Relaxed structures: P41212 SiO2(100) on Pnma ScAlO3(100)

1 cell of SiO2(100) on 1 of ScAlO3(100), with [010] along [001]; the film is strained by +4.8% and −0.6% in the plane and −0.5% along its normal. The learned potential PET-MAD placed the film on the substrate, for up to three pairs of terminations. DFT then relaxed up to 6 Å on each side of the interface, with the rest of the substrate held and the rest of the film rigid, and the same atoms of each slab alone.

The interface (14 Al, 74 O, 14 Sc and 16 Si atoms), relaxed in r2SCAN+rVV10:
118
Lattice="4.9255 0 0 0 7.1831 0 0 0 50.4" pbc="T T F"
O 3.264 0.16 6.547
O 3.263 3.433 6.546
O 0.538 1.796 7.078
Sc 2.614 5.389 7.146
Al 4.822 0.117 7.498
Sc 2.485 1.797 7.549
Al 4.822 3.475 7.497
O 4.576 5.387 7.47
O 1.48 4.022 8.383
O 1.48 6.753 8.384
O 4.004 0.423 9.066
O 4.003 3.168 9.065
Sc 0.152 5.387 9.633
O 1.853 1.795 9.731
Al 2.45 0.029 9.986
Al 2.449 3.563 9.986
O 3.044 5.386 10.16
Sc 4.826 1.796 10.394
O 0.958 4.037 11.029
O 0.96 6.739 11.03
O 3.404 0.435 11.595
O 3.404 3.157 11.595
Sc 2.359 5.387 12.248
O 0.585 1.796 12.388
Al 0 0 12.613
Al 0 3.592 12.613
O 4.34 5.387 12.837
Sc 2.567 1.796 12.978
O 1.522 4.026 13.63
O 1.522 6.748 13.63
O 3.984 0.435 14.206
O 3.984 3.157 14.206
Sc 0.104 5.387 14.859
O 1.878 1.796 14.999
Al 2.463 0 15.224
Al 2.463 3.592 15.224
O 3.048 5.387 15.449
Sc 4.822 1.796 15.589
O 0.941 4.026 16.242
O 0.941 6.748 16.242
O 3.404 0.435 16.818
O 3.404 3.157 16.818
Sc 2.359 5.387 17.471
O 0.585 1.796 17.611
Al 0 0 17.836
Al 0 3.592 17.836
O 4.34 5.387 18.061
Sc 2.567 1.796 18.201
O 1.522 4.026 18.854
O 1.522 6.748 18.854
O 3.972 3.171 19.423
O 3.989 0.459 19.453
Sc 0.101 5.352 20.061
O 1.882 1.794 20.244
Al 2.454 3.608 20.437
Al 2.477 7.176 20.468
O 3.064 5.388 20.687
Sc 4.822 1.87 20.831
O 0.903 3.975 21.421
O 0.958 6.673 21.426
O 3.367 0.46 22.127
O 3.426 3.208 22.053
Sc 2.386 5.29 22.746
O 0.516 1.704 22.834
Al 0.007 7.061 22.874
Al 4.916 3.654 23.179
O 4.293 5.416 23.346
Sc 2.417 2.048 23.39
O 1.613 3.848 23.904
O 1.478 6.843 24.045
O 4.056 2.84 24.659
Si 1.399 0.039 25.604
O 2.394 1.333 25.749
O 4.849 0.594 25.967
Si 3.917 1.93 25.953
O 1.821 5.979 26.516
O 4.059 2.663 27.375
Si 1.975 5.514 28.047
O 3.502 5.083 28.325
O 1.036 4.235 28.357
Si 4.422 3.769 28.486
O 1.596 6.803 28.942
O 4.191 3.138 29.952
Si 1.405 0.122 30.458
O 4.816 0.643 30.654
O 2.354 1.395 30.754
Si 3.868 1.918 30.951
O 1.707 6.037 31.412
O 4.061 2.442 32.465
Si 1.901 5.509 32.923
O 3.415 4.987 33.121
O 0.951 4.235 33.218
Si 4.363 3.713 33.416
O 1.599 6.779 33.874
O 4.172 3.188 34.93
Si 1.405 0.122 35.387
O 4.816 0.643 35.583
O 2.354 1.395 35.683
Si 3.868 1.918 35.88
O 1.707 6.037 36.341
O 4.061 2.442 37.394
Si 1.901 5.509 37.852
O 0.951 4.235 38.147
O 3.415 4.987 38.05
Si 4.363 3.713 38.346
O 1.599 6.779 38.803
O 4.188 3.195 39.882
Si 1.405 0.106 40.319
O 4.803 0.62 40.502
O 2.326 1.419 40.57
Si 3.845 1.874 40.77
O 1.754 6.036 41.25
O 4.045 2.461 42.3
Si 4.489 3.925 42.686
O 1.078 4.207 42.919
O 3.468 5.064 42.932
Si 1.911 5.71 42.865
O 1.536 6.795 43.859

The strained slab of P41212 SiO2(100) alone (32 O and 16 Si atoms), relaxed in r2SCAN+rVV10:
48
Lattice="4.9255 0 0 0 7.1831 0 0 0 32" pbc="T T F"
O 4.334 3.27 6.649
O 2.37 1.466 7.405
O 4.752 0.637 7.49
Si 1.343 0.337 7.648
Si 3.912 2.129 7.558
O 1.769 6.067 8.083
O 3.99 2.403 9.194
Si 1.933 5.459 9.602
O 3.445 4.991 9.83
O 0.969 4.205 9.856
Si 4.373 3.685 10.076
O 1.593 6.767 10.508
O 4.216 3.198 11.611
Si 1.424 0.117 12.035
O 4.836 0.639 12.231
O 2.374 1.391 12.331
Si 3.888 1.913 12.528
O 1.726 6.032 12.989
O 4.081 2.437 14.041
Si 1.92 5.504 14.5
O 3.434 4.982 14.698
O 0.971 4.231 14.795
Si 4.382 3.708 14.993
O 1.618 6.774 15.451
O 4.191 3.183 16.506
Si 1.424 0.117 16.964
O 4.836 0.639 17.16
O 2.374 1.391 17.26
Si 3.888 1.913 17.457
O 1.726 6.032 17.918
O 4.081 2.437 18.971
Si 1.92 5.504 19.429
O 3.434 4.982 19.627
O 0.971 4.231 19.724
Si 4.382 3.708 19.922
O 1.618 6.774 20.38
O 4.208 3.19 21.459
Si 1.424 0.101 21.896
O 4.823 0.615 22.078
O 2.345 1.414 22.146
Si 3.865 1.869 22.347
O 1.774 6.031 22.826
O 4.065 2.456 23.877
Si 4.508 3.92 24.262
Si 1.93 5.705 24.442
O 1.097 4.202 24.496
O 3.487 5.059 24.509
O 1.555 6.79 25.436

The interface (14 Al, 74 O, 14 Sc and 16 Si atoms), relaxed in r2SCAN+rVV10:
118
Lattice="4.9255 0 0 0 7.1831 0 0 0 51.2" pbc="T T F"
O 3.264 0.16 6.702
O 3.263 3.433 6.701
O 0.538 1.796 7.233
Sc 2.614 5.389 7.301
O 4.576 5.387 7.625
Al 4.822 0.117 7.652
Sc 2.485 1.797 7.703
Al 4.822 3.475 7.652
O 1.48 4.022 8.537
O 1.48 6.753 8.539
O 4.004 0.423 9.221
O 4.003 3.168 9.219
Sc 0.152 5.387 9.788
O 1.853 1.795 9.886
Al 2.45 0.029 10.141
Al 2.449 3.563 10.141
O 3.044 5.386 10.315
Sc 4.826 1.796 10.549
O 0.958 4.037 11.184
O 0.96 6.739 11.184
O 3.404 0.435 11.749
O 3.404 3.157 11.749
Sc 2.359 5.387 12.402
O 0.585 1.796 12.542
Al 0 0 12.767
Al 0 3.592 12.767
O 4.34 5.387 12.992
Sc 2.567 1.796 13.132
O 1.522 4.026 13.785
O 1.522 6.748 13.785
O 3.984 0.435 14.361
O 3.984 3.157 14.361
Sc 0.104 5.387 15.014
O 1.878 1.796 15.154
Al 2.463 0 15.379
Al 2.463 3.592 15.379
O 3.048 5.387 15.604
Sc 4.822 1.796 15.744
O 0.941 4.026 16.397
O 0.941 6.748 16.397
O 3.404 0.435 16.973
O 3.404 3.157 16.973
Sc 2.359 5.387 17.626
O 0.585 1.796 17.766
Al 0 0 17.991
Al 0 3.592 17.991
O 4.34 5.387 18.216
Sc 2.567 1.796 18.356
O 1.522 4.026 19.009
O 1.522 6.748 19.009
O 3.979 0.454 19.578
O 3.988 3.174 19.588
Sc 0.1 5.351 20.228
O 1.879 1.795 20.386
Al 2.458 3.603 20.635
Al 2.478 7.158 20.573
O 3.065 5.388 20.849
Sc 4.812 1.826 20.965
O 0.958 6.728 21.53
O 0.932 4.046 21.682
O 3.474 0.416 22.213
O 3.367 3.143 22.185
Sc 2.393 5.422 22.944
O 0.559 1.8 22.951
Al 0.12 7.057 23.082
Al 4.846 3.628 23.253
Sc 2.45 1.633 23.497
O 4.304 5.419 23.484
O 1.64 6.953 24.045
O 1.408 4.021 24.46
O 3.852 2.75 24.565
Si 1.432 4.076 26.103
Si 3.903 2.638 26.156
O 3.317 1.135 26.418
O 0.494 2.849 26.649
O 2.915 3.804 26.7
O 0.888 5.398 26.852
Si 3.041 0.633 27.941
O 1.497 0.313 28.235
Si 0.596 6.15 28.251
O 3.953 6.539 28.302
O 3.502 1.94 28.763
O 0.94 5.373 29.624
Si 3.713 2.461 30.256
O 0.302 2.982 30.453
O 2.764 3.734 30.552
Si 1.25 4.257 30.749
O 3.411 1.192 31.21
O 1.057 4.781 32.263
Si 3.217 0.664 32.722
O 1.704 0.143 32.92
O 4.167 6.574 33.017
Si 0.755 6.052 33.215
O 3.52 1.935 33.673
O 0.946 5.527 34.728
Si 3.713 2.461 35.185
O 0.302 2.982 35.382
O 2.764 3.734 35.481
Si 1.25 4.257 35.678
O 3.411 1.192 36.139
O 1.057 4.781 37.192
Si 3.217 0.664 37.651
O 1.704 0.143 37.849
O 4.167 6.574 37.946
Si 0.755 6.052 38.144
O 3.52 1.935 38.602
O 0.956 5.586 39.677
Si 3.772 2.604 40.038
O 0.39 3.01 40.18
O 2.845 3.891 40.244
Si 1.312 4.287 40.582
O 3.375 1.512 41.192
Si 2.987 0.192 41.942
O 1.142 4.658 42.126
O 4.064 6.274 42.094
O 1.51 0.049 42.395
Si 0.551 5.924 43.001
O 0.35 5.91 44.5

The strained slab of P41212 SiO2(100) alone (32 O and 16 Si atoms), relaxed in r2SCAN+rVV10:
48
Lattice="4.9255 0 0 0 7.1831 0 0 0 33.6" pbc="T T F"
O 0.322 3.264 7.135
O 2.862 3.582 8.225
Si 4.188 2.655 8.264
O 3.647 1.128 8.351
Si 1.29 3.817 8.374
O 1.08 5.344 8.831
O 0.394 2.954 9.451
Si 3.18 0.622 9.843
O 1.625 0.28 10.04
Si 0.722 6.137 10.196
O 4.078 6.528 10.238
O 3.416 1.922 10.757
O 1.022 5.405 11.604
Si 3.723 2.459 12.229
O 0.312 2.981 12.426
O 2.774 3.733 12.525
Si 1.26 4.255 12.722
O 3.421 1.191 13.183
O 1.067 4.779 14.236
Si 3.227 0.663 14.695
O 1.714 0.141 14.893
O 4.177 6.572 14.99
Si 0.765 6.05 15.188
O 3.53 1.933 15.646
O 0.956 5.525 16.701
Si 3.723 2.459 17.158
O 0.312 2.981 17.355
O 2.774 3.733 17.454
Si 1.26 4.255 17.651
O 3.421 1.191 18.112
O 1.067 4.779 19.165
Si 3.227 0.663 19.624
O 1.714 0.141 19.822
O 4.177 6.572 19.919
Si 0.765 6.05 20.117
O 3.53 1.933 20.575
O 0.966 5.584 21.65
Si 3.782 2.602 22.011
O 0.4 3.008 22.153
O 2.855 3.889 22.217
Si 1.322 4.285 22.555
O 3.385 1.511 23.165
Si 2.997 0.19 23.915
O 1.152 4.657 24.099
O 4.074 6.273 24.067
O 1.52 0.048 24.368
Si 0.561 5.922 24.974
O 0.36 5.908 26.473
